Relaxed structures from a DFT study of the reaction O-H* + SnMe(NMe2)3 → O-SnMe(NMe2)2* + HNMe2 (first ligand exchange) on hydroxylated β-Ga2O3(010), with 5.8 terminal OH and 5.8 bridging OH per nm²

They can include metastable forms and reference structures, such as a clean host or a free molecule. Learned potentials proposed many of the starting structures, and made any amorphous part.

A slab (C5Ga48H46N2O88Sn), relaxed in r2SCAN+rVV10 with the first 64 atoms held:
190
Lattice="11.595 0 0 -2.9132 11.8541 0 0 0 30" pbc="T T F"
H 0.086 2.013 6
H 5.876 2.017 6.003
H 3.481 5.823 6.08
H 9.279 5.826 6.08
H 0.776 6.104 6.14
H 6.575 6.106 6.142
H 3.143 9.469 6.338
H 8.938 9.467 6.337
O 2.661 6.245 6.365
O 8.458 6.245 6.366
O -0.102 5.953 6.536
O 5.697 5.956 6.537
O 2.764 10.25 6.752
O 8.56 10.249 6.75
O -0.211 1.915 6.909
O 5.583 1.913 6.912
H -0.789 7.461 7.335
H 5.008 7.463 7.335
H 4.661 0.448 7.402
H 10.461 0.448 7.402
H -1.98 11.414 7.382
H 3.818 11.414 7.382
H 4.384 3.201 7.571
H 10.173 3.206 7.567
Ga 0.117 4.928 8.009
Ga 5.914 4.929 8.009
Ga 2.827 6.977 7.999
Ga 8.624 6.977 8
O 1.466 0.061 8.066
O 7.263 0.061 8.067
O -1.32 7.886 8.054
O 4.477 7.888 8.054
O 1.3 11.826 8.139
O 7.098 11.827 8.137
O 1.547 3.789 8.156
O 7.344 3.789 8.156
O 4.306 3.982 8.152
O 10.102 3.982 8.155
O 1.374 8.075 8.207
O 7.172 8.075 8.207
Ga 1.709 9.922 8.244
Ga 7.506 9.922 8.243
Ga 1.116 1.959 8.26
Ga 6.912 1.959 8.261
Ga 2.921 4.041 9.534
Ga 8.717 4.042 9.535
Ga 4.236 1.048 9.645
Ga 10.034 1.049 9.644
O 2.686 2.036 9.598
O 8.483 2.036 9.598
O 0.06 5.902 9.586
O 5.857 5.903 9.587
O 2.857 5.961 9.554
O 8.654 5.961 9.555
Ga -0.029 7.827 9.558
Ga 5.768 7.827 9.558
O 0.17 9.835 9.603
O 5.967 9.835 9.604
Ga -1.381 10.825 9.586
Ga 4.416 10.825 9.586
O 2.834 9.941 9.747
O 8.632 9.941 9.747
O 0.026 1.931 9.768
O 5.823 1.93 9.769
O 9.946 3.982 11.049
O -1.296 7.887 11.038
O 4.507 7.876 11.044
O 1.542 3.851 11.14
O 7.34 3.855 11.128
O 4.149 3.991 11.055
Ga -0.037 4.838 11.07
Ga 5.765 4.848 11.084
Ga 2.895 7.005 11.067
Ga 8.697 7 11.074
O 1.325 8.015 11.134
O 7.127 8.008 11.145
O 4.397 11.815 11.148
O 4.268 0.044 11.184
O 10.076 0.044 11.187
Ga 1.326 1.876 11.223
Ga 7.13 1.874 11.227
Ga 1.543 9.99 11.201
Ga 7.347 9.988 11.216
O -1.406 11.819 11.154
O 8.572 2.059 12.648
Ga 8.777 4.039 12.566
Ga 2.992 4.053 12.576
O 0.042 5.907 12.568
O 5.85 5.89 12.605
O 2.813 5.972 12.59
O 8.619 5.967 12.596
Ga -0.135 7.821 12.564
Ga 5.673 7.804 12.571
O 0.078 9.812 12.647
Ga 4.354 1.059 12.724
Ga 10.145 1.07 12.726
O 5.959 1.936 12.734
O 2.779 2.065 12.657
O 5.896 9.786 12.656
O 2.699 9.934 12.73
Ga -1.496 10.82 12.705
Ga 4.321 10.793 12.682
O 0.178 1.916 12.755
O 8.502 9.926 12.753
O 4.274 4.015 14.036
O 10.098 4.004 14.003
O -1.431 7.865 14.023
O 4.396 7.861 14.022
Ga 0.081 4.9 14.087
Ga 5.879 4.862 14.134
Ga 2.793 7.004 14.112
Ga 8.59 6.955 14.142
O 1.214 7.955 14.134
O 10.088 0.02 14.243
O 1.633 3.919 14.183
O 7.46 3.922 14.153
O 7.039 7.952 14.211
Ga 1.413 9.979 14.199
Ga 7.239 9.953 14.247
O 4.388 11.803 14.217
O 4.27 0.042 14.262
Ga 1.449 1.903 14.256
Ga 7.156 1.9 14.294
O -1.428 11.827 14.259
Ga 8.994 3.987 15.506
Ga -0.308 7.846 15.523
O 2.824 2.172 15.614
O 8.628 2.152 15.607
Ga 3.181 4.037 15.553
O 0.086 5.956 15.615
O 2.809 5.962 15.649
Ga 5.486 7.835 15.555
O 0.072 9.692 15.621
O 2.782 9.776 15.63
Ga 4.377 1.198 15.742
O 0.086 1.945 15.69
O 5.973 1.99 15.728
O 5.869 5.922 15.657
O 8.647 5.885 15.68
O 5.836 9.709 15.654
Ga 4.363 10.784 15.746
Ga 10.052 1.035 15.782
O 8.556 9.918 15.768
Ga -1.375 10.807 15.791
H -0.032 2.759 16.217
H -0.379 5.464 16.334
H 3.343 6.464 16.33
H 5.373 5.439 16.367
H 9.179 6.388 16.361
H 2.278 9.852 16.452
H 8.022 10.338 16.482
H 6.802 0.963 16.733
O 10.329 4.04 16.861
O -1.362 7.545 17.028
O 4.415 7.561 17.038
O 4.272 4.182 17.051
O 7.082 0.09 17.171
O 10.203 0.012 17.274
O 4.3 0.148 17.296
H -1.817 8.328 17.352
H 4.059 8.38 17.427
O -1.166 11.542 17.437
H 3.335 0.014 17.537
H 1.063 0.335 17.642
H 6.408 11.763 17.652
H 10.022 3.993 17.77
H 3.841 4.613 17.795
H 8.115 2.252 18.465
N 3.535 9.755 18.824
H 5.549 10.382 18.931
Sn 2.738 11.69 18.898
H 1.669 8.776 18.997
H 5.821 3.256 19.066
H 3.083 7.764 19.315
H 5.285 8.679 19.295
H 8.634 0.849 19.416
C 8.003 1.737 19.434
C 4.872 9.685 19.427
C 2.66 8.765 19.458
N 6.632 1.401 19.759
H 0.372 10.687 19.833
C 5.834 2.604 19.953
H 3.363 0.56 20.189
H 4.8 2.349 20.195
H 8.4 2.399 20.215
C 1.019 11.485 20.194
H 2.533 8.919 20.54
H 4.874 9.909 20.505
H 6.235 3.181 20.796
H 1.344 11.267 21.21
